Relaxed structures: P63/mmc Ti2AlN(0001) on Fm-3m Cu(100)

5 cells of Ti2AlN(0001) on 6 of Cu(100), with [1-100] along [011]; the film is strained by +1.8% and −2.0% in the plane and +0.1% along its normal. The learned potential PET-MAD placed the film on the substrate, for up to three pairs of terminations. DFT then relaxed up to 6 Å on each side of the interface, with the rest of the substrate held and the rest of the film rigid, and the same atoms of each slab alone.

The interface (10 Al, 42 Cu, 10 N and 20 Ti atoms), relaxed in r2SCAN+rVV10:
82
Lattice="-5.0479 0 0 -2.5239 -7.5718 0 0 0 38.4" pbc="T T F"
Cu -5.048 -5.049 7.229
Cu -2.524 -5.049 7.229
Cu -5.048 -2.525 7.229
Cu -2.524 -2.525 7.229
Cu -5.048 -0.001 7.229
Cu -2.524 -0.001 7.229
Cu -6.311 -6.311 8.947
Cu -3.787 -6.311 8.947
Cu -3.787 -3.787 8.947
Cu -1.263 -3.787 8.947
Cu -3.787 -1.263 8.947
Cu -1.263 -1.263 8.947
Cu -5.047 -7.571 10.724
Cu -2.523 -7.571 10.724
Cu -5.047 -5.047 10.724
Cu -2.523 -5.047 10.724
Cu -5.047 -2.523 10.724
Cu -2.523 -2.523 10.724
Cu -6.31 -6.31 12.478
Cu -3.786 -6.31 12.478
Cu -3.786 -3.786 12.478
Cu -1.262 -3.786 12.478
Cu -3.786 -1.262 12.478
Cu -1.262 -1.262 12.478
Cu -5.05 -7.57 14.255
Cu -5.041 -5.048 14.259
Cu -2.526 -5.048 14.255
Cu -5.036 -2.526 14.26
Cu -2.533 -2.523 14.252
Cu -5.039 0 14.258
Cu -6.303 -6.31 16.03
Cu -3.779 -6.311 16.027
Cu -1.265 -3.785 16.002
Cu -1.265 -1.264 15.999
Cu -3.773 -3.786 16.057
Cu -3.772 -1.261 16.058
Cu -5.016 -7.537 17.821
Cu -2.495 -5.085 17.821
Cu -5.061 -5.009 17.804
Cu -5.083 -2.523 17.8
Cu -2.471 -2.523 17.835
Cu -0.019 -0.04 17.804
Ti -6.369 -4.034 19.941
Ti -1.323 -1.068 19.94
Ti -6.362 -7.045 19.958
Ti -3.843 -5.64 19.953
Ti -3.839 -2.56 19.979
N -3.01 -7.11 21.115
N -5.537 -5.568 21.114
N -3.017 -4.08 21.092
N -5.535 -2.553 21.127
N -3.019 -1.03 21.091
Ti -4.7 -7.1 22.267
Ti -2.177 -5.574 22.268
Ti -4.698 -4.071 22.268
Ti -2.178 -2.55 22.269
Ti -4.698 -1.034 22.268
Al -6.413 -7.098 24.51
Al -3.889 -5.583 24.51
Al -1.365 -4.069 24.51
Al -3.889 -2.555 24.51
Al -1.365 -1.04 24.51
Ti -4.72 -7.097 26.717
Ti -2.196 -5.583 26.717
Ti -4.72 -4.068 26.717
Ti -2.196 -2.554 26.717
Ti -4.72 -1.04 26.717
N -3.031 -7.096 27.881
N -5.555 -5.582 27.881
N -3.031 -4.067 27.881
N -5.555 -2.553 27.881
N -3.031 -1.039 27.881
Ti -6.391 -7.098 29.052
Ti -3.867 -5.583 29.052
Ti -6.391 -4.069 29.052
Ti -3.867 -2.555 29.052
Ti -1.343 -1.04 29.052
Al -4.683 -7.092 31.283
Al -2.159 -5.577 31.283
Al -4.683 -4.063 31.283
Al -2.159 -2.548 31.283
Al -4.683 -1.034 31.283

The strained slab of P63/mmc Ti2AlN(0001) alone (10 Al, 10 N and 20 Ti atoms), relaxed in r2SCAN+rVV10:
40
Lattice="-5.0479 0 0 -2.5239 -7.5718 0 0 0 25.6" pbc="T T F"
Ti -6.343 -7.094 7.142
Ti -3.82 -5.58 7.141
Ti -6.343 -4.066 7.142
Ti -3.819 -2.551 7.141
Ti -1.296 -1.037 7.141
N -2.982 -7.095 8.277
N -5.506 -5.581 8.277
N -2.982 -4.067 8.277
N -5.506 -2.552 8.277
N -2.982 -1.038 8.277
Ti -4.665 -7.096 9.44
Ti -2.142 -5.581 9.44
Ti -4.666 -4.067 9.44
Ti -2.142 -2.552 9.44
Ti -4.665 -1.038 9.44
Al -6.375 -7.098 11.682
Al -3.851 -5.583 11.682
Al -6.375 -4.069 11.682
Al -3.851 -2.555 11.682
Al -1.327 -1.04 11.682
Ti -4.681 -7.097 13.889
Ti -2.157 -5.583 13.889
Ti -4.681 -4.068 13.889
Ti -2.157 -2.554 13.889
Ti -4.681 -1.04 13.889
N -2.993 -7.096 15.053
N -5.517 -5.582 15.053
N -2.993 -4.067 15.053
N -5.517 -2.553 15.053
N -2.993 -1.039 15.053
Ti -6.352 -7.097 16.224
Ti -3.828 -5.583 16.224
Ti -6.352 -4.069 16.224
Ti -3.828 -2.554 16.224
Ti -1.304 -1.04 16.224
Al -4.644 -7.091 18.455
Al -2.12 -5.577 18.455
Al -4.644 -4.063 18.455
Al -2.12 -2.548 18.455
Al -4.644 -1.034 18.455

The interface (10 Al, 42 Cu, 10 N and 20 Ti atoms), relaxed in r2SCAN+rVV10:
82
Lattice="-5.0479 0 0 -2.5239 -7.5718 0 0 0 38.4" pbc="T T F"
Cu -5.048 -5.049 7.298
Cu -2.524 -5.049 7.298
Cu -5.048 -2.525 7.298
Cu -2.524 -2.525 7.298
Cu -5.048 -0.001 7.298
Cu -2.524 -0.001 7.298
Cu -6.311 -6.311 9.016
Cu -3.787 -6.311 9.016
Cu -3.787 -3.787 9.016
Cu -1.263 -3.787 9.016
Cu -3.787 -1.263 9.016
Cu -1.263 -1.263 9.016
Cu -5.047 -7.571 10.794
Cu -2.523 -7.571 10.794
Cu -5.047 -5.047 10.794
Cu -2.523 -5.047 10.794
Cu -5.047 -2.523 10.794
Cu -2.523 -2.523 10.794
Cu -6.31 -6.31 12.548
Cu -3.786 -6.31 12.548
Cu -3.786 -3.786 12.548
Cu -1.262 -3.786 12.548
Cu -3.786 -1.262 12.548
Cu -1.262 -1.262 12.548
Cu -7.57 -7.571 14.339
Cu -2.519 -5.05 14.328
Cu -5.045 -5.044 14.326
Cu -5.046 -2.517 14.337
Cu -2.521 -2.527 14.321
Cu -2.523 -0.003 14.321
Cu -6.29 -6.325 16.106
Cu -3.792 -6.291 16.095
Cu -6.309 -3.801 16.097
Cu -3.773 -3.769 16.104
Cu -3.765 -1.262 16.121
Cu -1.279 -1.261 16.099
Cu -5.016 -7.527 17.933
Cu -2.505 -5.116 17.898
Cu -5.031 -4.978 17.901
Cu -2.492 -2.569 17.933
Cu -5.075 -2.494 17.873
Cu -0.026 -0.024 17.87
Al -1.343 -1.258 19.848
Al -6.397 -7.232 19.947
Al -3.866 -5.914 19.88
Al -6.392 -4.175 19.879
Al -3.873 -2.856 19.949
Ti -4.708 -7.33 22.123
Ti -2.188 -5.785 22.122
Ti -4.714 -4.311 22.122
Ti -2.183 -2.767 22.124
Ti -4.711 -1.262 22.12
N -3.021 -7.32 23.285
N -5.548 -5.815 23.291
N -3.025 -4.288 23.291
N -5.544 -2.784 23.285
N -3.025 -1.266 23.292
Ti -6.386 -7.324 24.455
Ti -3.86 -5.81 24.456
Ti -6.385 -4.295 24.456
Ti -3.862 -2.78 24.455
Ti -1.335 -1.266 24.456
Al -4.668 -7.324 26.685
Al -2.143 -5.81 26.685
Al -4.668 -4.295 26.685
Al -2.143 -2.781 26.685
Al -4.668 -1.267 26.685
Ti -6.364 -7.327 28.906
Ti -3.84 -5.813 28.906
Ti -6.364 -4.299 28.906
Ti -3.84 -2.784 28.906
Ti -1.316 -1.27 28.906
N -3.005 -7.327 30.064
N -5.529 -5.812 30.064
N -3.005 -4.298 30.064
N -5.529 -2.784 30.064
N -3.005 -1.269 30.064
Ti -4.687 -7.332 31.22
Ti -2.163 -5.818 31.22
Ti -4.687 -4.304 31.22
Ti -2.163 -2.789 31.22
Ti -4.687 -1.275 31.22

The strained slab of P63/mmc Ti2AlN(0001) alone (10 Al, 10 N and 20 Ti atoms), relaxed in r2SCAN+rVV10:
40
Lattice="-5.0479 0 0 -2.5239 -7.5718 0 0 0 25.6" pbc="T T F"
Al -6.419 -7.315 7.129
Al -3.895 -5.801 7.129
Al -6.419 -4.286 7.129
Al -3.895 -2.772 7.129
Al -1.371 -1.258 7.129
Ti -4.716 -7.316 9.351
Ti -2.192 -5.801 9.351
Ti -4.716 -4.287 9.351
Ti -2.192 -2.772 9.351
Ti -4.716 -1.258 9.351
N -3.027 -7.317 10.534
N -5.551 -5.803 10.534
N -3.027 -4.289 10.534
N -5.551 -2.774 10.534
N -3.027 -1.26 10.534
Ti -6.387 -7.316 11.692
Ti -3.863 -5.801 11.692
Ti -6.387 -4.287 11.692
Ti -3.863 -2.773 11.692
Ti -1.339 -1.258 11.692
Al -4.677 -7.317 13.919
Al -2.153 -5.802 13.919
Al -4.677 -4.288 13.919
Al -2.153 -2.773 13.919
Al -4.677 -1.259 13.919
Ti -6.374 -7.32 16.14
Ti -3.85 -5.806 16.14
Ti -6.374 -4.291 16.14
Ti -3.85 -2.777 16.14
Ti -1.326 -1.263 16.14
N -3.015 -7.319 17.298
N -5.539 -5.805 17.298
N -3.015 -4.291 17.298
N -5.539 -2.776 17.298
N -3.015 -1.262 17.298
Ti -4.697 -7.325 18.454
Ti -2.172 -5.81 18.454
Ti -4.697 -4.296 18.454
Ti -2.172 -2.782 18.454
Ti -4.697 -1.268 18.454
